Relaxed structures from a DFT study of antisite disorder in RuAl (Pm-3m); long-range order parameter 0.91, where 1 is ordered and 0 random

They can include metastable forms, forms that only their symmetry keeps from distorting, and reference structures, such as a clean host or a free molecule. Many lattices were held, and may come from another functional. Learned potentials proposed many of the starting structures, and made any amorphous part.

A periodic cell (106 Al and 106 Ru atoms), relaxed in PBEsol with the lattice free:
212
Lattice="0.0019 -11.9497 5.9667 3.0006 -5.9681 -11.9189 14.9416 2.9773 2.9677" pbc="T T T"
Al 4.578 -7.392 -10.348
Ru 2.873 -8.966 -9.096
Ru 11.926 -6.007 -9.003
Ru 5.994 -8.966 -8.938
Ru 8.985 -5.962 -8.933
Ru 3.009 -5.945 -8.931
Ru 5.991 -5.942 -8.76
Al 4.506 -13.449 -7.454
Al 4.405 -7.576 -7.522
Al 7.559 -7.548 -7.507
Al 10.458 -7.463 -7.459
Al 4.414 -4.37 -7.494
Al 7.561 -4.371 -7.491
Al 13.393 -4.437 -7.528
Al 16.448 -4.288 -7.469
Al 7.463 -10.458 -7.423
Al 4.489 -10.447 -7.445
Al 10.472 -10.449 -7.432
Ru 13.503 -7.426 -7.415
Al 10.458 -4.469 -7.45
Ru 5.974 -14.936 -5.957
Ru 8.967 -11.957 -5.959
Ru 11.96 -11.949 -5.975
Ru 2.985 -8.98 -5.968
Ru 8.99 -8.975 -5.976
Ru 11.954 -8.972 -5.976
Ru 5.982 -8.878 -5.967
Al 5.973 -5.979 -5.951
Ru 8.899 -5.969 -5.967
Ru 11.997 -5.994 -6.001
Ru 11.964 -3.01 -5.958
Ru 2.985 -2.949 -5.964
Ru 3.005 -14.96 -5.939
Ru 3.028 -11.984 -5.927
Ru 5.985 -11.951 -5.949
Ru 14.925 -8.96 -5.94
Ru 17.918 -8.948 -5.945
Ru 3.124 -5.95 -5.945
Al 14.973 -5.937 -5.923
Ru 5.982 -3.059 -5.938
Ru 14.918 -3.07 -5.933
Ru 8.984 -2.968 -5.938
Al 10.441 -16.402 -4.466
Al 4.509 -13.454 -4.463
Al 7.484 -13.46 -4.491
Al 10.473 -13.433 -4.497
Al 13.446 -13.446 -4.494
Al 10.451 -10.482 -4.46
Al 13.414 -10.467 -4.478
Al 16.47 -10.479 -4.458
Al 4.493 -10.446 -4.462
Al 7.483 -10.445 -4.48
Al 10.46 -7.488 -4.488
Al 1.493 -4.459 -4.477
Al 10.454 -4.474 -4.468
Al 10.479 -1.483 -4.471
Al 13.437 -1.499 -4.466
Al 16.458 -1.504 -4.468
Al 4.509 -16.431 -4.435
Al 7.474 -16.416 -4.435
Al 4.413 -7.591 -4.409
Al 7.565 -7.565 -4.417
Al 16.512 -7.557 -4.408
Al 13.37 -7.549 -4.429
Al 4.421 -4.362 -4.394
Al 7.556 -4.387 -4.415
Al 13.359 -4.444 -4.407
Al 16.542 -4.401 -4.404
Ru 5.996 -5.956 -3.153
Ru 14.95 -5.992 -3.136
Ru 2.979 -14.894 -2.979
Ru 5.98 -14.917 -2.96
Ru 8.995 -14.897 -2.99
Ru 11.946 -14.932 -2.998
Ru 14.943 -14.923 -2.988
Ru 2.995 -11.967 -2.985
Ru 6.017 -11.978 -3.007
Ru 8.966 -11.966 -2.975
Ru 11.96 -11.977 -2.983
Ru 14.937 -11.966 -3.002
Ru 5.995 -8.968 -2.979
Ru 11.926 -8.994 -2.954
Ru 14.94 -8.998 -3.008
Ru 2.982 -6.018 -3.047
Ru 8.986 -5.997 -3.014
Ru 11.95 -5.988 -3.009
Ru 2.969 -2.96 -2.964
Ru 11.943 -2.958 -2.96
Ru 14.94 -2.985 -3.007
Ru 2.97 -8.991 -2.853
Ru 8.995 -8.995 -2.932
Ru 9.014 -2.953 -2.937
Ru 5.992 -2.978 -2.835
Al 1.403 -10.552 -1.568
Al 4.573 -10.539 -1.562
Al 1.409 -7.398 -1.586
Al 4.585 -7.377 -1.592
Al 1.588 -4.565 -1.558
Al 4.391 -4.574 -1.582
Al 7.549 -4.556 -1.595
Al 13.454 -13.462 -1.48
Al 7.482 -13.448 -1.456
Al 10.473 -13.433 -1.464
Ru 16.432 -13.394 -1.484
Al 7.452 -10.475 -1.495
Al 10.468 -10.5 -1.468
Al 13.452 -10.498 -1.527
Al 16.428 -10.47 -1.516
Al 10.467 -7.457 -1.484
Al 13.461 -7.465 -1.535
Al 16.433 -7.479 -1.51
Al 7.459 -7.443 -1.509
Al 10.475 -4.521 -1.529
Al 13.469 -4.498 -1.546
Al 16.423 -4.511 -1.536
Al 13.45 -1.475 -1.494
Al 1.595 -1.42 -1.542
Al 4.408 -1.407 -1.55
Al 7.567 -1.429 -1.51
Al 4.505 -13.413 -1.45
Ru 10.471 -1.435 -1.435
Ru 14.903 -9.012 -0.054
Ru 14.909 -2.98 -0.054
Ru 5.99 -11.955 0.015
Ru 14.956 -11.973 0.007
Ru 8.965 -11.927 0.03
Ru 11.988 -11.943 0.02
Ru 2.991 -11.841 0.011
Ru 11.97 -8.963 -0.024
Al 2.996 -8.947 -0.029
Ru 5.903 -8.937 -0.019
Ru 8.957 -8.947 -0.011
Ru 2.998 -6.102 -0.005
Ru 8.97 -5.966 -0.001
Ru 11.971 -5.978 -0.009
Ru 14.933 -5.996 -0.042
Ru 5.985 -5.84 -0.024
Al 5.932 -3.051 -0.047
Ru 3.022 -3 0.01
Ru 8.946 -3.017 0.02
Ru 11.922 -3.035 -0.033
Ru 0.051 -0.048 -0.016
Ru 3.005 0.011 0.021
Ru 5.98 -0.045 0.014
Ru 8.989 0.03 0.02
Ru 11.966 0.008 0.039
Ru 14.938 -0.01 0.13
Ru 7.418 -1.567 1.392
Al 13.377 -1.593 1.424
Al 13.395 1.587 1.443
Al 7.472 -13.454 1.509
Al 1.48 -13.439 1.497
Al 4.5 -13.435 1.504
Al 4.59 -10.505 1.549
Al 7.443 -10.425 1.468
Al 10.479 -10.433 1.472
Al 13.457 -10.436 1.492
Al 16.434 -10.432 1.501
Al 7.463 -7.452 1.473
Ru 10.487 -7.508 1.48
Al 13.464 -7.465 1.477
Al 10.468 -4.531 1.493
Al 13.497 -4.507 1.474
Al 10.472 -1.509 1.502
Al 10.456 1.511 1.484
Al 1.408 -10.506 1.552
Al 1.413 -7.397 1.561
Al 4.588 -7.386 1.556
Al 1.577 -4.56 1.555
Al 4.402 -4.571 1.56
Al 7.541 -4.554 1.555
Al 4.417 -1.42 1.575
Ru 3 -11.904 2.936
Ru 3.003 -8.955 2.866
Ru 6.002 -3.005 2.898
Ru 14.969 -2.909 2.949
Ru 6.017 -11.961 3.02
Ru 8.982 -11.905 2.964
Ru 11.963 -11.934 2.998
Ru 14.937 -11.949 2.961
Ru 8.965 -8.967 2.968
Ru 11.974 -8.968 2.982
Ru 14.925 -8.968 2.983
Ru 6.003 -8.95 2.985
Ru 2.992 -6.021 3.028
Ru 8.994 -5.995 2.992
Ru 11.984 -5.978 2.976
Ru 15.036 -5.973 2.964
Ru 6.011 -5.943 3.014
Ru 8.999 -2.979 3.008
Ru 11.947 -3.041 2.952
Ru 12.035 0.009 3.024
Al 14.94 -0.013 2.966
Al 7.457 -10.457 4.484
Al 13.488 -10.481 4.505
Al 1.527 -10.443 4.456
Al 4.468 -10.433 4.451
Al 10.48 -10.447 4.461
Al 4.489 -7.491 4.474
Al 7.47 -7.477 4.48
Al 10.47 -7.466 4.461
Al 13.471 -7.46 4.471
Al 10.475 -4.504 4.479
Al 13.488 -4.49 4.47
Al 13.389 -1.672 4.454
Ru 8.962 -8.983 5.934
Ru 11.947 -8.952 5.929
Ru 5.965 -8.985 5.957
Ru 14.94 -8.982 5.989
Ru 11.961 -5.97 5.959
Ru 14.946 -5.987 5.974
Al 13.448 -7.485 7.449

A periodic cell (106 Al and 106 Ru atoms), relaxed in PBEsol with the lattice free:
212
Lattice="-2.9901 5.9772 -11.9284 2.9835 -11.9376 -5.9541 -14.953 -2.9925 -0.0014" pbc="T T T"
Al -4.567 -4.55 -16.479
Al -1.417 -4.522 -16.482
Al -13.452 -7.437 -16.394
Al -10.526 -7.422 -16.442
Al -7.489 -7.449 -16.417
Al -4.443 -7.415 -16.418
Al -7.497 -4.463 -16.402
Ru -11.933 -8.975 -14.92
Ru -9.034 -8.902 -14.913
Ru -8.988 -6.017 -14.903
Ru -6.013 -5.983 -14.921
Ru -15.051 -5.949 -14.906
Ru -11.981 -5.937 -14.911
Ru 0.028 -5.94 -14.934
Ru -2.984 -5.837 -14.91
Ru -14.955 -2.985 -14.878
Ru -11.983 -3.018 -14.851
Ru -8.989 -3.005 -14.883
Ru -5.86 -3.01 -14.885
Al -3.004 -2.991 -14.902
Al -4.504 -7.366 -13.472
Al -1.433 -7.366 -13.486
Al -10.479 -10.453 -13.408
Al -13.462 -10.446 -13.427
Al -13.457 -7.463 -13.428
Al -10.538 -7.454 -13.405
Al -7.456 -7.484 -13.414
Al -13.484 -4.477 -13.367
Al -10.459 -4.501 -13.403
Al -7.479 -4.49 -13.424
Al -16.457 -1.504 -13.407
Ru -13.463 -1.496 -13.44
Al -10.476 -1.473 -13.414
Al -7.467 -1.5 -13.441
Al -4.551 -1.387 -13.363
Al -7.483 1.506 -13.427
Al -4.478 1.482 -13.424
Al -4.57 -4.602 -13.343
Al -1.417 -4.566 -13.341
Al -1.441 -1.419 -13.335
Ru -3.038 -3.031 -12.077
Ru -8.965 -8.952 -11.971
Ru -5.916 -8.949 -11.965
Ru -8.947 -6.03 -11.953
Ru -5.975 -3.007 -11.955
Ru -11.969 -8.968 -11.91
Al -2.971 -8.954 -11.898
Ru -0.063 -8.961 -11.931
Ru -2.998 -6.071 -11.91
Ru -14.974 -5.996 -11.939
Ru -11.951 -5.981 -11.935
Ru -6.021 -5.996 -11.869
Ru 0.034 -5.995 -11.892
Ru -8.963 -2.994 -11.934
Ru -14.974 0.025 -11.942
Ru -11.935 0.046 -11.927
Ru -8.957 0.044 -11.93
Ru -6.017 0.026 -11.918
Ru -2.998 0.004 -11.921
Ru -14.968 2.978 -11.941
Ru -11.952 2.982 -11.889
Ru -8.983 2.973 -11.875
Ru -5.98 2.994 -11.933
Ru -3.02 3.025 -11.95
Ru -14.973 -2.978 -11.765
Ru -11.946 -2.997 -11.82
Al -13.467 -1.408 -10.578
Al -10.4 -1.403 -10.56
Al -7.473 -10.428 -10.45
Al -13.453 -4.592 -10.526
Al -10.35 -4.578 -10.514
Al -1.628 -1.626 -10.55
Al -7.453 -1.537 -10.486
Al -4.508 -1.505 -10.475
Al -13.448 1.494 -10.465
Al -1.606 1.599 -10.5
Al -4.566 -10.508 -10.358
Al -13.466 -10.431 -10.389
Al -10.466 -10.418 -10.425
Al -10.494 -7.451 -10.421
Al -7.479 -7.483 -10.413
Al -13.456 -7.427 -10.41
Ru -7.487 -4.458 -10.412
Al -4.501 -4.498 -10.43
Al -1.501 -4.475 -10.431
Al -16.465 1.502 -10.434
Al -7.452 1.516 -10.43
Al -4.496 1.5 -10.433
Al -4.507 4.514 -10.443
Al -4.557 -7.388 -10.332
Al -1.423 -7.36 -10.331
Ru -10.474 1.501 -10.236
Ru -2.968 -8.977 -9.07
Ru -11.959 -11.939 -8.958
Ru -8.979 -11.933 -8.955
Ru -9.004 -8.963 -8.969
Al -15.12 -3.04 -8.992
Ru -5.998 -2.988 -8.957
Ru -3.016 -2.963 -8.974
Ru -14.939 -0.066 -8.962
Ru -8.935 -0.065 -8.97
Ru -5.994 -0.031 -8.954
Ru -2.923 -0.023 -8.965
Ru -8.915 3.031 -8.957
Ru -6.017 -11.967 -8.923
Ru -5.984 -8.953 -8.947
Ru -11.972 -8.93 -8.928
Ru -0.005 -8.942 -8.938
Ru -8.961 -5.977 -8.936
Ru -2.998 -5.958 -8.93
Ru 0.024 -5.912 -8.898
Ru -14.977 -5.835 -8.931
Ru -11.939 -5.842 -8.923
Al -11.812 -2.975 -8.938
Ru -9.113 -2.918 -8.942
Ru -12.009 -0.151 -8.941
Ru -5.974 3 -8.854
Ru -3.007 3.004 -8.945
Ru -6.005 -5.968 -8.792
Ru -10.478 1.499 -7.656
Al -10.464 -13.433 -7.476
Al -10.481 -10.434 -7.46
Al -4.499 -10.436 -7.457
Al -1.498 -10.437 -7.458
Al 1.497 -10.425 -7.451
Al -7.556 -7.565 -7.503
Al -4.393 -7.568 -7.522
Al -13.447 -7.412 -7.451
Al -7.577 -4.377 -7.524
Al -4.429 -4.394 -7.527
Al -7.52 1.429 -7.515
Al -4.409 1.409 -7.535
Al -13.46 -10.451 -7.446
Al -7.484 -10.432 -7.449
Al -10.461 -7.459 -7.434
Al -1.507 -7.455 -7.445
Al -1.517 -4.455 -7.446
Al -1.597 -1.577 -7.356
Al -7.434 -1.505 -7.392
Al -4.492 -1.48 -7.425
Ru -1.473 1.524 -7.446
Al -13.466 -4.582 -7.332
Al -10.36 -4.578 -7.331
Al -13.512 -1.429 -7.325
Al -10.405 -1.387 -7.325
Ru -11.968 -2.992 -6.062
Ru -3.026 -11.964 -5.983
Ru -11.955 -11.94 -5.975
Ru -8.997 -11.922 -5.972
Ru -5.99 -11.947 -5.976
Ru 0.003 -11.923 -5.974
Ru -2.987 -8.969 -5.964
Ru -11.953 -8.928 -5.967
Ru -5.979 -8.873 -5.955
Al -5.981 -5.969 -5.973
Ru -3.129 -5.956 -5.97
Ru -0.003 -5.953 -5.975
Ru -5.978 -3.084 -5.967
Ru -14.981 -2.995 -6.016
Ru -11.967 0.047 -5.978
Ru -2.993 -0.001 -5.954
Ru -8.957 0.052 -5.969
Ru -5.97 0.101 -5.953
Ru -8.983 -8.974 -5.933
Ru -0.01 -8.95 -5.88
Ru -11.94 -5.987 -5.912
Ru -8.827 -5.995 -5.918
Ru -8.976 -2.965 -5.946
Ru -3.024 -3.007 -5.92
Ru -0.016 -3.001 -5.922
Ru -14.971 0.027 -5.93
Al -1.579 -7.379 -4.557
Al 1.549 -7.402 -4.561
Al -10.496 -10.456 -4.461
Al -7.452 -10.467 -4.482
Al -13.467 -7.484 -4.456
Al -13.46 -4.47 -4.483
Al -10.449 -4.476 -4.478
Al -1.506 -4.503 -4.458
Al -13.449 -1.514 -4.479
Al -10.484 -1.481 -4.493
Al -7.457 -1.495 -4.471
Al -4.512 -1.503 -4.458
Al -1.498 -1.506 -4.467
Al -1.506 1.499 -4.469
Al -7.533 -7.567 -4.376
Al -4.416 -7.563 -4.381
Al -10.444 -7.474 -4.448
Al -7.53 -4.374 -4.394
Al -4.44 -4.412 -4.372
Al -4.398 1.41 -4.401
Ru -5.997 -5.982 -3.06
Ru 0.013 -6.073 -2.991
Ru -11.957 -5.979 -2.975
Ru -8.972 -5.972 -2.961
Ru -3 -5.973 -2.98
Ru -14.953 -2.986 -3.011
Ru -11.953 -3.001 -3
Ru -5.98 -2.974 -2.956
Ru 0.012 -2.994 -2.98
Ru -5.988 -0.002 -2.973
Ru -2.965 -0.021 -2.966
Ru -9.006 -2.962 -2.95
Ru -2.964 -2.967 -2.947
Al -13.458 -4.48 -1.526
Al -10.466 -4.473 -1.482
Al -7.466 -4.463 -1.492
Al -10.505 -1.487 -1.478
Al -7.484 -1.515 -1.486
Al -4.484 -1.486 -1.487
Al -1.48 -1.481 -1.494
Ru -14.918 -2.998 -0.038

A periodic cell (106 Al and 106 Ru atoms), relaxed in PBEsol with the lattice free:
212
Lattice="0.0074 -5.9717 11.9352 -8.9589 8.9712 5.969 -11.9253 -8.9496 -2.9872" pbc="T T T"
Al -10.44 -7.478 -1.517
Al -13.35 -7.426 -1.539
Ru -11.951 -8.955 -0.002
Ru -14.932 -6.01 -0.032
Ru -11.902 -5.975 -0.018
Ru -8.933 -6.008 -0.04
Ru -8.959 -2.977 0.023
Ru -5.96 -2.968 0.053
Al -10.376 -4.565 1.43
Al -13.483 -4.54 1.382
Al -13.509 -1.397 1.389
Al -10.383 -1.355 1.437
Al -10.453 -7.497 1.48
Al -13.404 -7.421 1.489
Al -16.394 -4.451 1.486
Al -7.503 -4.512 1.454
Al -4.476 -4.488 1.48
Al -7.499 -1.482 1.486
Al -1.455 -1.494 1.472
Al -4.497 1.522 1.455
Ru -4.478 -1.488 1.694
Ru -8.957 -6.024 2.948
Ru -11.954 -5.933 2.948
Ru -11.931 -11.934 3.025
Ru -9.004 -9.031 3.005
Ru -11.932 -8.945 2.974
Ru -5.947 -5.987 3.006
Ru -14.885 -5.935 2.967
Ru -17.884 -2.964 2.971
Ru -14.781 -2.968 2.974
Al -11.937 -2.968 2.954
Ru -6.061 -3.017 2.965
Ru -2.916 -3.019 2.952
Ru -17.872 -0.014 3.005
Ru -14.904 0.025 2.978
Ru -11.976 -0.014 2.95
Ru -8.913 0.045 2.983
Ru -6.012 0.077 2.961
Ru -2.944 0.054 2.976
Ru -8.969 3.011 2.985
Ru -5.976 2.978 2.992
Ru -9.125 -2.963 3.086
Al -7.515 -4.53 4.297
Ru -4.474 -1.485 4.268
Al -13.468 -10.373 4.372
Al -7.514 -7.537 4.388
Al -4.441 -4.408 4.391
Al -7.403 -1.428 4.436
Ru -10.477 -10.525 4.52
Al -13.414 -7.453 4.462
Al -10.438 -7.482 4.482
Al -10.427 -4.711 4.466
Al -13.437 -4.534 4.536
Al -16.374 -4.447 4.457
Al -19.387 -1.496 4.483
Al -16.376 -1.511 4.482
Al -1.481 -1.486 4.476
Al -10.441 -1.255 4.462
Al -16.396 1.5 4.461
Al -13.425 1.506 4.484
Al -10.458 1.516 4.462
Al -7.476 1.544 4.515
Al -4.493 1.52 4.495
Al -13.438 4.505 4.507
Al -10.443 4.489 4.475
Al -7.455 4.501 4.467
Al -13.467 -1.405 4.554
Ru -11.748 -2.99 5.821
Ru -6.092 -3.119 5.927
Al -8.993 -3.017 5.944
Ru -2.981 -2.997 5.888
Ru -3.006 0.002 5.901
Ru -8.971 3.014 5.94
Al -11.978 -11.954 6.014
Ru -11.93 -9.008 5.958
Ru -14.95 -8.938 5.952
Ru -8.934 -8.912 5.995
Ru -14.908 -5.976 5.973
Ru -11.92 -6.006 5.971
Al -5.943 -5.978 5.982
Ru -8.777 -5.893 6.007
Ru -17.891 -2.999 5.962
Ru -14.868 -2.988 5.959
Ru -17.904 0.011 5.963
Ru -14.93 0.035 5.986
Ru -11.922 0.029 5.973
Ru -8.911 -0.021 5.993
Ru -5.944 -0.017 5.999
Ru -14.913 2.987 5.98
Ru -11.944 3.003 5.961
Ru -5.965 3.011 5.983
Ru -11.947 6.003 6.016
Ru -8.954 5.983 5.954
Ru -8.948 8.953 5.962
Al -4.409 -1.572 7.337
Ru -16.44 -7.493 7.447
Al -1.582 -4.559 7.39
Al -16.383 -4.475 7.431
Al -13.389 -4.461 7.44
Al -19.407 -1.501 7.432
Al -16.404 -1.492 7.442
Al -13.403 -1.494 7.439
Al -7.446 -1.502 7.434
Al -7.507 1.582 7.397
Al -4.406 1.56 7.383
Al -10.411 4.455 7.423
Al -7.47 4.508 7.446
Al -13.466 -10.346 7.549
Al -10.369 -10.35 7.512
Al -13.435 -7.459 7.471
Al -4.37 -7.532 7.543
Al -10.436 -7.436 7.474
Al -10.507 -4.564 7.531
Al -4.398 -4.377 7.549
Al -10.48 -1.4 7.503
Al -16.415 1.483 7.462
Al -13.399 1.48 7.474
Al -10.428 1.509 7.474
Al -7.495 -7.505 7.584
Al -7.431 -4.457 7.678
Ru -11.887 -11.929 8.828
Ru -8.929 -11.932 8.933
Ru -14.939 -5.979 8.931
Ru -5.915 -5.978 8.934
Ru -17.892 -5.943 8.943
Ru -17.888 -2.982 8.933
Ru -14.917 -2.985 8.943
Ru -11.926 -2.962 8.922
Ru -8.977 -2.945 8.888
Ru -5.927 -2.851 8.949
Ru -2.831 -2.942 8.947
Ru -14.926 -0.005 8.943
Al -5.955 -0.006 8.944
Ru -5.951 2.942 8.949
Ru -11.935 3.019 8.94
Ru -8.929 2.997 8.947
Ru -14.914 -8.929 8.995
Ru -11.92 -8.933 8.96
Ru -8.939 -8.949 9.02
Ru -5.943 -8.94 8.982
Ru -11.981 -5.976 8.977
Ru -8.946 -5.968 8.976
Ru -2.985 -5.964 8.983
Ru -11.917 0.005 8.952
Ru -8.838 0.017 8.957
Ru -8.99 5.968 8.962
Al -16.425 -7.44 10.449
Al -19.34 -4.484 10.404
Al -10.456 -4.459 10.424
Al -16.416 -4.433 10.435
Al -13.416 -4.422 10.444
Al -7.441 -4.432 10.434
Al -13.435 -1.473 10.45
Al -10.439 -1.459 10.443
Al -13.369 1.426 10.359
Al -10.441 1.514 10.443
Al -7.466 4.492 10.433
Al -13.372 -10.45 10.461
Ru -7.424 -10.471 10.452
Al -10.445 -10.448 10.454
Al -13.41 -7.462 10.475
Al -4.456 -7.466 10.485
Al -10.448 -7.443 10.469
Al -7.433 -7.45 10.48
Al -1.555 -4.558 10.527
Al -4.455 -4.453 10.461
Al -16.405 -1.464 10.455
Al -7.534 -1.544 10.514
Al -4.375 -1.539 10.517
Al -7.517 1.574 10.512
Al -10.438 4.422 10.454
Ru -14.912 -8.951 11.911
Ru -17.885 -5.932 11.927
Ru -14.939 -5.915 11.885
Ru -11.932 -5.937 11.929
Ru -8.92 -5.925 11.911
Ru -11.93 -2.952 11.934
Ru -8.992 -2.979 11.943
Ru -5.966 -2.951 11.923
Ru -11.927 0.019 11.937
Ru -5.973 0.018 11.896
Ru -12.081 2.994 11.925
Ru -5.948 -5.973 11.977
Ru -3.005 -6.002 12.011
Ru -2.943 -2.99 11.961
Ru -17.944 -2.939 11.953
Ru -14.941 -2.949 11.953
Ru -8.943 0.027 11.954
Ru -14.929 0.136 11.96
Ru -8.964 3.028 11.96
Ru -11.898 -8.939 12.055
Al -16.378 -7.456 13.419
Al -16.393 -4.474 13.442
Al -13.426 -4.45 13.388
Al -10.451 -4.461 13.435
Al -7.481 -4.41 13.383
Al -13.431 -1.455 13.417
Al -10.448 -1.469 13.434
Al -7.475 -1.489 13.442
Al -4.484 -1.494 13.437
Al -16.396 -1.439 13.444
Al -10.458 1.524 13.436
Al -7.472 1.52 13.45
Al -19.314 -4.549 13.483
Ru -14.903 -2.957 14.922
Ru -11.959 -2.959 14.914
Ru -8.961 0.026 14.923
Ru -5.973 0.01 14.906
Ru -8.957 3.095 14.919
Ru -11.917 -0.01 14.965
Al -10.446 1.519 16.422
Al -7.452 1.509 16.397
